Relaxed surfaces of NiGe (Pnma)

Miller indices refer to the conventional cell with roughly a = 5.3 Å, b = 3.4 Å, c = 5.8 Å. A slab's termination, or an adsorbate's site, needn't be the most stable one. Unless it was free, the lattice is the bulk crystal's, which may come from another functional.

A (011) slab with C added as an adsorbate (CGe24Ni24), relaxed in RPBE with the first 24 atoms held:
49
Lattice="5.4488 6.8666 0 -5.4488 6.8666 0 0 0 22.0295" pbc="T T F"
Ge -0.977 4.127 5.819
Ge -1.747 7.56 5.819
Ge 3.702 7.56 5.819
Ge -0.977 10.993 5.819
Ni -0.038 2.075 6.747
Ni -2.687 5.508 6.747
Ni 2.762 5.508 6.747
Ni -0.038 8.942 6.747
Ni -0.075 6.188 6.937
Ni -2.65 9.621 6.937
Ni 2.799 9.621 6.937
Ni -0.075 13.055 6.937
Ge 1.028 4.151 7.667
Ge -3.753 7.584 7.667
Ge 1.696 7.584 7.667
Ge 1.028 11.018 7.667
Ge -1.084 2.547 8.806
Ge -1.641 5.98 8.806
Ge 3.808 5.98 8.806
Ge -1.084 9.413 8.806
Ni 0.037 0.555 9.607
Ni -2.761 3.988 9.607
Ni 2.688 3.988 9.607
Ni 0.037 7.422 9.607
Ni -0.019 4.551 9.899
Ni -2.698 7.992 9.896
Ni 2.767 7.96 9.923
Ni -0.044 11.395 9.915
Ge 1.065 2.558 10.73
Ge -3.794 5.988 10.679
Ge 1.657 5.971 10.723
Ge 1.052 9.383 10.708
Ge -1.712 4.393 11.847
Ge 4.473 7.747 11.83
Ge -1.102 7.738 11.915
Ge -1.676 11.132 11.879
Ni 2.76 9.162 12.438
Ni 0.092 5.753 12.571
Ni -2.868 9.118 12.592
Ni 0.045 12.609 12.637
Ni -0.011 3.004 12.793
Ni 2.723 6.386 12.775
Ni -2.945 6.291 12.875
Ni 0.34 10.125 12.854
C 1.424 11.625 13.407
Ge 1.044 7.891 13.644
Ge 1.731 4.357 13.712
Ge -4.552 7.863 13.844
Ge 2.34 10.31 14.582

A (011) slab with C added as an adsorbate (CGe24Ni24), relaxed in RPBE with the first 24 atoms held:
49
Lattice="5.4488 6.8666 0 -5.4488 6.8666 0 0 0 22.0295" pbc="T T F"
Ge -0.977 4.127 5.819
Ge -1.747 7.56 5.819
Ge 3.702 7.56 5.819
Ge -0.977 10.993 5.819
Ni -0.038 2.075 6.747
Ni -2.687 5.508 6.747
Ni 2.762 5.508 6.747
Ni -0.038 8.942 6.747
Ni -0.075 6.188 6.937
Ni -2.65 9.621 6.937
Ni 2.799 9.621 6.937
Ni -0.075 13.055 6.937
Ge 1.028 4.151 7.667
Ge -3.753 7.584 7.667
Ge 1.696 7.584 7.667
Ge 1.028 11.018 7.667
Ge -1.084 2.547 8.806
Ge -1.641 5.98 8.806
Ge 3.808 5.98 8.806
Ge -1.084 9.413 8.806
Ni 0.037 0.555 9.607
Ni -2.761 3.988 9.607
Ni 2.688 3.988 9.607
Ni 0.037 7.422 9.607
Ni -0.049 4.522 9.932
Ni -2.684 7.971 9.919
Ni 2.75 7.98 9.913
Ni -0.028 11.406 9.873
Ge -3.808 5.973 10.713
Ge 1.663 5.967 10.662
Ge 1.063 9.422 10.743
Ge 1.093 2.532 10.751
Ge 4.421 7.767 11.844
Ge -1.717 4.332 11.854
Ge -1.011 7.782 11.893
Ge -1.712 11.173 11.862
Ni 0.095 5.709 12.524
Ni 0.056 12.561 12.541
Ni 2.636 9.172 12.575
Ni 2.7 6.384 12.739
Ni -2.792 9.178 12.652
Ni 0.002 2.934 12.786
Ni -2.772 6.441 12.762
Ni 0.015 9.805 12.838
Ge -4.513 7.743 13.728
Ge 1.74 11.264 13.71
Ge 1.697 4.169 14.003
C 1.28 6.055 13.993
Ge 1.059 7.967 14.045
